Relaxed structures from a DFT study of an O vacancy near the interface of orthorhombic Hf0.5Zr0.5O2(100) on amorphous SiO2

They can include metastable forms and reference structures, such as a clean host or a free molecule. Learned potentials proposed many of the starting structures, and made any amorphous part.

A reaction's end (H2Hf25O173Si37Zr25), relaxed in r2SCAN:
262
Lattice="11.3069 0 0 0.0483 11.343 0 0 0 25.8547" pbc="T T T"
O 9.679 8.014 0.023
O 11.188 10.286 0.04
O 2.867 6.024 0.133
O 6.722 1.095 0.156
O 4.936 7.665 0.219
O 9.299 1.909 0.283
O 0.34 6.8 0.311
O 7.26 8.854 0.263
O 4.857 4.127 0.404
O 2.449 10.944 0.369
Zr 2.422 1.864 0.938
Hf 1.091 4.989 0.928
Zr 9.109 4.146 0.953
Hf 3.558 9.322 1.053
Zr 11.296 8.623 1.199
Zr 4.637 5.859 1.285
Zr 6.833 10.718 1.262
Hf 10.462 0.633 1.432
Hf 5.906 2.801 1.365
Hf 8.227 7.419 1.412
O 8.796 10.761 1.735
O 4.25 1.607 1.766
O 10.918 3.709 1.818
O 6.589 6.211 1.854
O 1.869 8.464 1.873
O 7.69 3.342 2.434
O 2.03 3.436 2.424
O 5.32 10.105 2.391
O 0.941 1.111 2.452
O 8.896 5.631 2.587
O 9.914 7.947 2.569
O 6.484 1.044 2.742
O 3.206 5.608 2.656
O 4.166 7.937 2.654
O 11.037 10.259 2.687
O 0.703 6.149 2.929
O 5.289 4.046 3.006
O 7.487 8.694 2.971
O 3.013 10.741 3.024
O 9.79 1.642 3.106
Zr 4.597 0.53 3.616
Zr 0.267 2.877 3.612
Zr 2.427 7.353 3.619
Zr 7.061 5.138 3.655
Zr 9.274 9.72 3.728
Hf 7.951 1.839 4.02
Hf 3.431 4.104 4.019
Hf 10.314 6.323 4.018
Hf 5.652 8.614 3.959
Hf 1.26 10.909 3.98
O 3.494 2.012 4.446
O 10.336 4.261 4.51
O 5.824 6.555 4.465
O 1.245 8.818 4.492
O 8.095 11.126 4.521
O 0.513 1.309 5.029
O 5.072 10.363 5.026
O 7.3 3.582 5.065
O 2.76 5.84 5.125
O 9.577 8.117 5.062
O 1.683 3.583 5.23
O 8.476 5.854 5.223
O 6.186 1.322 5.334
O 3.947 8.109 5.26
O 10.721 10.409 5.274
O 4.688 4.276 5.715
O 0.193 6.545 5.718
O 6.967 8.834 5.673
O 2.482 11.107 5.713
O 9.172 2.04 5.76
Zr 2.316 1.829 6.289
Zr 9.117 4.109 6.305
Zr 4.583 6.373 6.287
Zr 0.083 8.658 6.277
Zr 6.862 10.917 6.291
Hf 10.375 0.661 6.615
Hf 8.131 7.453 6.595
Hf 3.66 9.707 6.614
Hf 5.869 2.906 6.666
Hf 1.375 5.161 6.664
O 6.439 6.253 7.107
O 1.938 8.583 7.128
O 4.148 1.762 7.181
O 10.96 4 7.166
O 8.692 10.857 7.169
O 0.837 1.156 7.603
O 9.902 7.981 7.647
O 7.636 3.461 7.728
O 3.158 5.684 7.703
O 5.413 10.263 7.658
O 11.049 10.245 7.833
O 2.005 3.42 7.944
O 8.789 5.718 7.852
O 4.291 8.009 7.866
O 6.545 1.187 7.98
O 0.763 6.294 8.348
O 7.522 8.591 8.327
O 9.778 1.779 8.43
O 5.248 3.978 8.428
O 3.075 10.844 8.379
Zr 6.951 5.251 8.924
Zr 2.519 7.467 8.889
Zr 9.227 9.77 8.893
Zr 4.762 0.674 8.968
Zr 0.189 2.917 8.964
Hf 10.221 6.455 9.189
Hf 1.23 10.859 9.151
Hf 5.712 8.739 9.295
Hf 7.944 1.964 9.359
Hf 3.432 4.076 9.359
O 5.703 6.642 9.686
O 1.218 8.801 9.652
O 10.315 4.389 9.827
O 3.542 2.002 9.994
O 8.291 11.31 9.97
O 0.65 1.246 10.119
O 9.617 8.191 10.239
O 2.736 5.864 10.269
O 5.178 10.499 10.255
O 7.313 3.74 10.426
O 8.423 6.013 10.42
O 10.723 10.421 10.371
O 6.199 1.494 10.632
O 1.615 3.583 10.641
O 3.901 8.247 10.555
O 7.037 8.982 10.945
O 11.324 6.584 11.025
O 4.668 4.335 11.059
O 2.272 10.865 11.14
O 9.178 2.243 11.158
Zr 2.203 1.581 11.528
Zr 9.057 4.319 11.518
Zr 4.463 6.448 11.461
Zr 0.151 8.707 11.454
Hf 10.018 0.452 11.682
Zr 6.762 10.996 11.686
Hf 8.251 7.597 11.849
Hf 1.25 5.311 11.868
Hf 5.92 3.084 12.115
O 6.396 6.428 12.164
O 1.842 8.26 12.308
Hf 3.36 9.544 12.353
O 10.893 4.03 12.522
O 0.295 1.519 12.62
O 8.49 11.141 12.598
O 3.022 5.857 12.857
O 9.91 8.22 12.886
O 3.494 1.014 12.988
O 8.789 5.848 13.031
O 10.999 10.368 12.959
O 6.111 1.302 13.14
O 5.191 10.418 13.104
O 7.456 3.851 13.241
O 4.624 7.799 13.199
O 1.934 3.306 13.284
Si 0.318 2.913 13.417
O 7.304 8.338 13.539
O 4.567 3.461 13.595
Si 6.116 7.294 13.58
Si 4.826 0.535 13.795
O 0.811 5.885 13.795
Si 10.348 9.316 14.024
Si 7.803 5.192 14.169
O 2.704 9.896 14.217
Si 3.198 3.548 14.407
Si 2.287 6.164 14.35
O 6.481 6.074 14.625
O 0.303 8.748 14.842
O 11.104 2.726 14.879
O 9.192 9.62 15.111
O 2.915 4.927 15.194
O 2.533 7.48 15.232
Si 1.868 8.966 15.227
O 4.808 0.687 15.42
O 2.934 2.398 15.52
O 8.637 4.983 15.534
O 0.351 0.278 15.953
Si 11.088 1.766 16.176
Si 4.18 1.851 16.391
O 9.472 7.348 16.444
O 9.52 1.612 16.54
O 5.183 3.133 16.582
Si 9.169 8.941 16.596
Si 9.4 5.765 16.747
O 1.746 9.575 16.75
O 10.801 4.995 17.015
Si 0.478 10.506 17.158
O 0.546 2.616 17.331
O 7.724 9.134 17.354
O 10.392 9.674 17.386
O 7.61 3.107 17.489
Si 6.122 3.578 17.828
O 3.745 1.389 17.89
Si 8.959 2.334 17.892
Si 10.896 3.725 18.066
O 6.146 5.168 18.195
O 8.702 5.547 18.192
O 0.602 0.062 18.505
Si 7.053 8.919 18.841
O 8.542 1.106 18.855
O 5.614 2.734 19.112
Si 7.38 5.83 19.058
O 5.437 8.948 19.144
O 7.41 7.415 19.3
Si 4.312 1.811 19.368
O 0.291 4.202 19.434
O 1.1 6.759 19.648
O 7.674 10.082 19.764
O 0.811 9.347 19.878
Si 8.542 0.034 20.044
Si 0.318 10.86 19.994
O 4.767 0.483 20.144
O 10.069 10.86 20.345
O 3.332 2.593 20.406
Si 0.959 5.311 20.373
O 3.132 8.346 20.375
O 7.461 5.08 20.485
Si 1.545 8.079 20.485
Si 4.702 8.632 20.577
O 2.453 4.952 20.839
O 0.988 0.397 21.126
O 4.983 4.481 21.145
O 8.009 0.807 21.33
O 5.35 7.362 21.349
Si 3.514 3.894 21.391
H 9.993 3.208 21.647
Si 4.677 0.058 21.71
Si 6.493 4.59 21.691
O 0.083 5.477 21.727
O 4.946 9.815 21.658
H 10.178 2.506 21.803
O 0.967 7.925 21.998
O 7.023 3.157 22.18
O 3.259 0.382 22.351
Si 7.194 1.584 22.442
Si 1.693 0.63 22.548
O 5.764 0.855 22.6
Si 0.402 6.635 22.82
O 6.459 5.662 22.913
Si 5.499 6.975 22.918
O 3.364 3.687 23.001
O 1.405 2.12 23.118
O 4.074 6.719 23.623
O 10.372 6.822 23.696
O 1.222 10.919 23.675
O 8.082 1.453 23.791
O 1.599 6.267 23.826
O 6.216 8.175 23.764
Si 2.502 2.858 24.106
Si 2.816 6.976 24.646
O 3.308 1.751 24.945
O 2.656 8.502 25.154
Si 5.889 8.68 25.249
Si 7.918 1.94 25.292
Si 10.18 6.473 25.28
Si 1.137 11.114 25.261
O 1.858 3.603 25.454
O 10.677 4.822 25.514
O 5.215 10.112 25.608
O 7.426 3.44 25.654
O 0.588 1.243 25.774
O 8.634 5.925 25.824

A reaction's end (H2Hf25O173Si37Zr25), relaxed in HSE06:
262
Lattice="11.3069 0 0 0.0483 11.343 0 0 0 25.8547" pbc="T T T"
O 9.691 8.001 0.044
O 2.881 6.011 0.14
O 11.213 10.259 0.067
O 6.742 1.086 0.182
O 4.955 7.656 0.235
O 9.312 1.907 0.284
O 0.351 6.797 0.323
O 7.271 8.857 0.27
O 4.891 4.146 0.416
O 2.464 10.943 0.382
Zr 2.418 1.848 0.947
Hf 1.099 4.983 0.942
Zr 9.116 4.144 0.965
Hf 3.569 9.313 1.065
Zr 11.301 8.601 1.223
Zr 4.646 5.856 1.298
Zr 6.838 10.708 1.279
Hf 10.463 0.618 1.439
Hf 5.913 2.801 1.377
Hf 8.228 7.413 1.423
O 4.242 1.63 1.783
O 10.915 3.731 1.844
O 8.792 10.767 1.753
O 6.587 6.219 1.88
O 1.87 8.478 1.892
O 7.692 3.346 2.443
O 2.021 3.425 2.432
O 5.323 10.108 2.401
O 0.935 1.109 2.455
O 8.888 5.63 2.599
O 9.909 7.947 2.58
O 3.204 5.606 2.654
O 4.161 7.937 2.665
O 11.029 10.251 2.699
O 6.477 1.043 2.752
O 0.71 6.177 2.936
O 5.296 4.064 3.009
O 7.492 8.713 2.969
O 3.02 10.762 3.032
O 9.798 1.651 3.103
Zr 4.594 0.529 3.616
Zr 0.263 2.868 3.615
Zr 2.426 7.347 3.621
Zr 7.061 5.137 3.662
Zr 9.272 9.715 3.735
Hf 7.955 1.835 4.026
Hf 3.433 4.101 4.019
Hf 10.314 6.32 4.026
Hf 5.655 8.614 3.967
Hf 1.262 10.903 3.985
O 3.519 2.016 4.463
O 10.358 4.266 4.525
O 5.844 6.561 4.481
O 1.266 8.819 4.507
O 8.117 11.129 4.534
O 0.523 1.306 5.025
O 5.079 10.368 5.025
O 7.31 3.583 5.064
O 2.767 5.839 5.119
O 9.584 8.117 5.064
O 1.692 3.573 5.23
O 8.487 5.846 5.229
O 6.21 1.318 5.345
O 3.962 8.103 5.269
O 10.73 10.4 5.277
O 4.7 4.29 5.71
O 0.203 6.559 5.716
O 6.983 8.85 5.667
O 2.493 11.119 5.71
O 9.188 2.054 5.753
Zr 2.319 1.824 6.283
Zr 9.12 4.105 6.303
Zr 4.586 6.368 6.285
Zr 0.087 8.654 6.275
Zr 6.868 10.912 6.289
Hf 10.376 0.658 6.612
Hf 8.132 7.453 6.595
Hf 3.661 9.707 6.612
Hf 5.869 2.906 6.664
Hf 1.375 5.16 6.659
O 6.435 6.271 7.115
O 1.933 8.601 7.136
O 4.143 1.782 7.188
O 10.955 4.019 7.175
O 8.688 10.873 7.18
O 0.837 1.164 7.589
O 9.905 7.986 7.642
O 5.415 10.269 7.646
O 7.638 3.467 7.72
O 3.156 5.693 7.69
O 8.781 5.723 7.848
O 11.045 10.248 7.828
O 1.998 3.427 7.937
O 4.281 8.015 7.869
O 6.534 1.194 7.98
O 0.771 6.307 8.337
O 7.532 8.61 8.318
O 9.788 1.794 8.42
O 5.257 3.997 8.417
O 3.082 10.86 8.368
Zr 6.951 5.252 8.915
Zr 2.514 7.467 8.88
Zr 9.236 9.769 8.884
Zr 4.758 0.673 8.957
Zr 0.192 2.915 8.951
Hf 1.236 10.854 9.145
Hf 10.224 6.449 9.181
Hf 3.436 4.072 9.35
Hf 5.717 8.74 9.285
Hf 7.947 1.962 9.35
O 5.72 6.648 9.683
O 1.229 8.804 9.655
O 10.332 4.388 9.83
O 3.559 2.004 9.997
O 8.322 11.316 9.972
O 0.666 1.25 10.096
O 9.618 8.19 10.227
O 5.196 10.507 10.231
O 2.747 5.865 10.252
O 7.323 3.743 10.41
O 8.433 6.005 10.409
O 10.732 10.415 10.361
O 3.907 8.242 10.547
O 6.214 1.492 10.621
O 1.626 3.579 10.627
O 7.043 8.995 10.935
O 4.678 4.349 11.041
O 11.334 6.591 11.007
O 9.177 2.251 11.143
O 2.288 10.878 11.124
Zr 4.467 6.448 11.441
Zr 0.139 8.702 11.44
Zr 2.199 1.58 11.511
Zr 9.06 4.314 11.503
Hf 9.995 0.447 11.665
Zr 6.754 11.002 11.673
Hf 8.244 7.594 11.833
Hf 1.248 5.305 11.851
Hf 5.92 3.086 12.096
O 6.392 6.43 12.148
O 1.822 8.279 12.295
Hf 3.35 9.537 12.342
O 10.887 4.026 12.515
O 0.292 1.52 12.591
O 8.467 11.161 12.589
O 3.017 5.867 12.829
O 9.906 8.216 12.871
O 10.971 10.364 12.941
O 3.476 1.024 12.977
O 8.784 5.842 13.008
O 6.094 1.306 13.117
O 5.177 10.432 13.074
O 7.455 3.854 13.221
O 4.624 7.794 13.175
O 1.926 3.305 13.272
Si 0.313 2.904 13.402
O 7.299 8.332 13.521
O 4.557 3.46 13.566
Si 6.113 7.292 13.562
Si 4.809 0.545 13.774
O 0.817 5.88 13.772
Si 10.338 9.31 14.011
Si 7.799 5.196 14.148
O 2.707 9.891 14.208
Si 2.288 6.165 14.324
Si 3.196 3.551 14.385
O 6.476 6.072 14.603
O 0.3 8.758 14.825
O 11.102 2.702 14.863
O 9.188 9.605 15.105
O 2.922 4.933 15.164
O 2.523 7.478 15.211
Si 1.863 8.965 15.211
O 4.801 0.694 15.398
O 2.937 2.412 15.506
O 8.628 5 15.517
O 0.346 0.284 15.971
Si 11.075 1.769 16.177
Si 4.179 1.855 16.373
O 9.507 1.618 16.536
O 9.468 7.349 16.454
O 5.183 3.131 16.569
Si 9.171 8.941 16.595
Si 9.383 5.767 16.742
O 1.742 9.572 16.733
O 10.779 4.995 17.016
Si 0.483 10.502 17.159
O 0.52 2.624 17.332
O 7.731 9.139 17.361
O 10.396 9.673 17.376
O 7.596 3.102 17.491
Si 6.109 3.579 17.819
O 3.74 1.392 17.869
Si 8.945 2.335 17.889
Si 10.868 3.731 18.067
O 6.131 5.167 18.185
O 8.679 5.542 18.18
O 0.62 0.038 18.515
Si 7.053 8.923 18.843
O 8.545 1.115 18.863
Si 7.362 5.831 19.049
O 5.591 2.741 19.099
O 5.438 8.945 19.146
Si 4.297 1.811 19.349
O 7.404 7.415 19.291
O 0.243 4.206 19.445
O 1.094 6.744 19.654
O 7.664 10.093 19.764
O 0.799 9.324 19.882
Si 8.543 0.036 20.045
Si 0.317 10.837 19.999
O 4.747 0.483 20.125
O 10.065 10.845 20.326
O 3.321 2.585 20.394
Si 0.943 5.3 20.378
O 3.127 8.333 20.361
O 7.431 5.082 20.475
Si 1.543 8.063 20.484
Si 4.693 8.63 20.573
O 2.435 4.924 20.824
O 0.974 0.356 21.151
O 4.965 4.463 21.173
O 8.04 0.812 21.341
Si 3.493 3.874 21.391
O 5.339 7.373 21.361
O 4.921 9.821 21.644
Si 4.667 0.064 21.69
Si 6.482 4.588 21.69
O 0.089 5.474 21.743
H 10.006 3.284 21.865
O 0.972 7.915 21.999
H 10.17 2.592 22.084
O 7.028 3.158 22.172
O 3.257 0.393 22.347
Si 7.198 1.587 22.437
Si 1.689 0.603 22.564
O 5.768 0.855 22.562
Si 0.41 6.634 22.832
O 6.46 5.667 22.904
Si 5.501 6.978 22.924
O 3.318 3.662 22.995
O 1.383 2.083 23.145
O 4.087 6.716 23.64
O 10.384 6.814 23.714
O 1.245 10.887 23.696
O 8.059 1.453 23.801
O 1.611 6.281 23.834
O 6.217 8.174 23.775
Si 2.478 2.837 24.117
Si 2.831 6.97 24.662
O 3.299 1.748 24.961
O 2.681 8.492 25.176
Si 7.926 1.934 25.305
Si 10.192 6.466 25.298
Si 5.899 8.675 25.262
Si 1.152 11.093 25.279
O 1.847 3.582 25.471
O 10.681 4.821 25.538
O 5.229 10.102 25.631
O 7.441 3.431 25.676
O 0.594 1.217 25.786
O 8.647 5.916 25.846

A reaction's end (H2Hf25O173Si37Zr25), relaxed in HSE06:
262
Lattice="11.3069 0 0 0.0483 11.343 0 0 0 25.8547" pbc="T T T"
O 11.21 10.232 0.042
O 2.922 5.979 0.137
O 6.754 1.046 0.175
O 4.994 7.633 0.238
O 9.325 1.857 0.261
O 0.399 6.767 0.276
O 7.306 8.842 0.253
O 4.935 4.131 0.391
O 2.463 10.886 0.352
Zr 9.138 4.099 0.941
Zr 2.413 1.809 0.977
Hf 1.132 4.978 0.993
Hf 3.573 9.25 1.016
Zr 11.302 8.563 1.184
Zr 4.659 5.82 1.306
Zr 6.834 10.673 1.29
Hf 10.462 0.581 1.439
Hf 5.923 2.768 1.352
Hf 8.246 7.365 1.369
O 4.247 1.617 1.794
O 8.791 10.737 1.753
O 10.924 3.7 1.852
O 6.61 6.188 1.856
O 1.871 8.443 1.861
O 7.684 3.314 2.421
O 5.306 10.074 2.398
O 0.92 1.073 2.466
O 2.014 3.372 2.473
O 9.899 7.917 2.534
O 3.156 5.561 2.617
O 8.897 5.591 2.574
O 4.157 7.888 2.648
O 6.472 1.007 2.747
O 11.028 10.208 2.684
O 0.691 6.16 2.919
O 7.484 8.68 2.941
O 5.281 4.066 2.982
O 3.005 10.757 3.038
O 9.785 1.62 3.097
Zr 4.582 0.5 3.617
Zr 0.244 2.834 3.626
Zr 7.06 5.109 3.642
Zr 2.421 7.322 3.608
Zr 9.257 9.682 3.71
Hf 7.943 1.801 4.02
Hf 3.421 4.069 4.011
Hf 10.296 6.292 4.013
Hf 5.651 8.582 3.953
Hf 1.247 10.87 3.985
O 3.519 1.99 4.478
O 10.346 4.243 4.525
O 5.832 6.528 4.461
O 1.257 8.785 4.494
O 8.105 11.093 4.527
O 0.505 1.272 5.034
O 7.294 3.553 5.047
O 9.57 8.082 5.038
O 5.065 10.335 5.023
O 2.753 5.809 5.097
O 1.679 3.541 5.239
O 8.469 5.818 5.213
O 6.199 1.285 5.348
O 3.948 8.073 5.256
O 10.713 10.366 5.27
O 9.175 2.025 5.746
O 4.686 4.264 5.706
O 0.188 6.53 5.704
O 6.969 8.819 5.653
O 2.472 11.089 5.715
Zr 2.298 1.793 6.288
Zr 9.096 4.075 6.296
Zr 4.564 6.337 6.275
Zr 0.068 8.622 6.265
Zr 6.845 10.878 6.285
Hf 10.356 0.626 6.611
Hf 8.111 7.421 6.584
Hf 3.64 9.673 6.609
Hf 5.843 2.874 6.664
Hf 1.352 5.131 6.653
O 6.412 6.247 7.106
O 1.91 8.567 7.127
O 4.116 1.757 7.197
O 10.93 3.992 7.173
O 8.664 10.849 7.177
O 0.812 1.138 7.603
O 9.878 7.96 7.628
O 5.39 10.241 7.648
O 7.607 3.44 7.711
O 3.128 5.669 7.676
O 8.759 5.692 7.835
O 11.02 10.22 7.826
O 1.967 3.402 7.947
O 4.254 7.986 7.866
O 6.495 1.169 7.994
O 0.742 6.282 8.331
O 7.504 8.581 8.311
O 9.754 1.772 8.413
O 5.225 3.972 8.417
O 3.051 10.828 8.369
Zr 6.921 5.227 8.909
Zr 2.484 7.434 8.876
Zr 9.206 9.745 8.881
Zr 4.717 0.645 8.967
Zr 0.157 2.888 8.95
Hf 10.195 6.425 9.173
Hf 1.204 10.832 9.152
Hf 5.689 8.712 9.284
Hf 7.912 1.932 9.351
Hf 3.409 4.037 9.356
O 5.688 6.62 9.682
O 1.202 8.778 9.652
O 10.308 4.367 9.829
O 3.51 1.973 10.003
O 8.286 11.289 9.967
O 0.6 1.223 10.121
O 2.714 5.83 10.25
O 9.588 8.163 10.221
O 5.152 10.476 10.242
O 7.285 3.717 10.406
O 8.397 5.983 10.387
O 10.696 10.384 10.359
O 3.877 8.208 10.546
O 6.18 1.466 10.649
O 1.586 3.546 10.642
O 7.011 8.978 10.931
O 4.648 4.318 11.05
O 11.296 6.563 11.009
O 9.147 2.228 11.13
O 2.245 10.863 11.119
Zr 4.433 6.413 11.448
Zr 0.105 8.675 11.44
Zr 2.133 1.572 11.53
Zr 9.023 4.29 11.484
Hf 9.97 0.43 11.659
Zr 6.715 10.979 11.688
Hf 8.213 7.575 11.821
Hf 1.196 5.267 11.864
Hf 5.882 3.061 12.124
O 6.364 6.399 12.148
O 1.793 8.256 12.284
Hf 3.323 9.515 12.302
O 10.819 4 12.547
O 0.226 1.504 12.64
O 8.433 11.155 12.587
O 2.969 5.835 12.83
O 9.859 8.216 12.878
O 10.946 10.35 12.93
O 3.426 1.016 12.969
O 8.762 5.829 12.965
O 5.129 10.414 13.075
O 6.039 1.287 13.157
O 7.438 3.833 13.229
O 4.599 7.749 13.183
O 1.829 3.3 13.302
Si 0.216 2.882 13.468
O 7.268 8.314 13.513
O 4.482 3.44 13.565
Si 6.094 7.258 13.563
Si 4.741 0.519 13.785
O 0.768 5.879 13.773
Si 10.304 9.315 14.011
Si 7.816 5.182 14.133
O 2.676 9.881 14.163
Si 2.242 6.153 14.323
Si 3.121 3.532 14.387
O 6.495 6.048 14.609
O 0.269 8.758 14.819
O 10.938 2.693 14.922
O 9.184 9.664 15.126
O 2.859 4.914 15.174
O 2.489 7.473 15.197
Si 1.839 8.964 15.176
O 4.681 0.656 15.413
O 2.802 2.362 15.464
O 8.73 5.017 15.452
O 0.341 0.414 16.07
Si 11.077 1.899 16.333
Si 4.024 1.82 16.364
O 9.44 7.417 16.45
O 4.992 3.129 16.494
Si 9.191 9.011 16.626
Si 9.455 5.822 16.67
O 1.754 9.615 16.678
O 10.951 5.251 16.916
O 9.623 1.716 16.979
Si 0.533 10.557 17.17
O 0.65 2.834 17.309
O 7.407 2.888 17.3
O 7.781 9.217 17.439
O 10.441 9.733 17.389
Si 5.988 3.523 17.696
O 3.587 1.426 17.881
O 6.133 5.099 18.031
O 8.697 5.476 18.048
Si 8.484 1.987 18.078
Si 0.123 4.178 18.053
O 0.82 0.001 18.548
O 7.876 0.579 18.613
H 10.328 3.866 18.943
Si 7.364 5.742 18.893
Si 7.11 8.882 18.901
O 5.472 2.772 19.024
O 1.297 4.721 19.004
O 7.251 7.309 19.129
Si 4.163 1.89 19.347
H 8.955 2.669 19.281
O 5.53 9.153 19.257
O 1.621 7.158 19.736
O 7.952 9.725 20.006
Si 0.294 11.036 20.024
Si 8.451 11.257 19.999
O 9.993 0.006 20.075
O 4.615 0.582 20.153
O 0.559 9.479 20.237
O 7.484 5.031 20.328
Si 1.511 5.649 20.286
O 3.246 2.733 20.411
O 3.166 9.05 20.614
Si 1.67 8.439 20.711
Si 4.784 8.956 20.704
O 2.89 5.246 20.996
O 0.952 0.567 21.168
O 7.873 0.766 21.248
O 5.197 4.188 21.301
O 5.221 7.555 21.388
Si 3.641 3.919 21.484
O 0.386 5.621 21.478
Si 4.692 0.275 21.745
Si 6.696 4.587 21.661
O 5.251 10.093 21.768
O 7.446 3.267 22.206
O 1.155 8.005 22.186
O 3.251 0.435 22.401
Si 7.263 1.678 22.403
O 5.701 1.275 22.518
Si 1.681 0.696 22.59
O 6.596 5.793 22.739
Si 0.552 6.607 22.777
Si 5.541 7.019 22.883
O 3.37 3.674 23.064
O 1.391 2.156 23.217
O 10.488 6.66 23.633
O 4.191 6.623 23.66
O 1.214 10.934 23.671
O 8.069 1.359 23.775
O 1.704 6.157 23.802
O 6.245 8.192 23.767
Si 2.524 2.854 24.179
Si 2.897 6.893 24.633
O 3.318 1.726 24.999
O 2.736 8.426 25.12
Si 10.249 6.4 25.242
Si 7.94 1.876 25.278
Si 5.926 8.658 25.259
Si 1.146 11.079 25.263
O 7.465 3.38 25.635
O 1.897 3.563 25.551
O 10.726 4.772 25.552
O 5.245 10.079 25.633
O 0.601 1.194 25.804
O 8.684 5.864 25.8
O 9.726 7.938 25.821
